Relaxed crystal structures

SrZnOTe (P63mc), relaxed in r2SCAN:
{"group": "P6_3mc", "cell": {"a": 4.185, "c": 12.374}, "sites": [["Sr", "2b", "1/3", "2/3", 0], ["Zn", "2a", 0, 0, 0.1993], ["O", "2a", 0, 0, 0.0463], ["Te", "2b", "1/3", "2/3", 0.2878]]}

Sr4LaO(BO3)3 (Cm), relaxed in r2SCAN:
{"group": "Cm", "cell": {"a": 8.447, "b": 16.645, "c": 3.819, "beta": 101.97}, "sites": [["Sr", "4b", 0, 0.1126, 0], ["Sr", "4b", 0.117, 0.3171, 0.3282], ["La", "2a", 0.3605, 0, 0.6739], ["B", "2a", 0.7344, 0, 0.3733], ["B", "4b", 0.3092, 0.1928, 0.7549], ["O", "2a", 0.1956, 0, 0.0952], ["O", "2a", 0.5665, 0, 0.2866], ["O", "4b", 0.1587, 0.1699, 0.5666], ["O", "4b", 0.3182, 0.4281, 0.417], ["O", "4b", 0.3275, 0.264, 0.9432], ["O", "4b", 0.4427, 0.1442, 0.7507]]}

SrZnOTe (Cmcm), relaxed in r2SCAN:
{"group": "Cmcm", "cell": {"a": 4.141, "b": 13.933, "c": 6.064}, "sites": [["Sr", "4c", 0, 0.4129, 0.25], ["Zn", "4c", 0, 0.0905, 0.25], ["O", "4a", 0, 0, 0], ["Te", "4c", 0, 0.6986, 0.25]]}
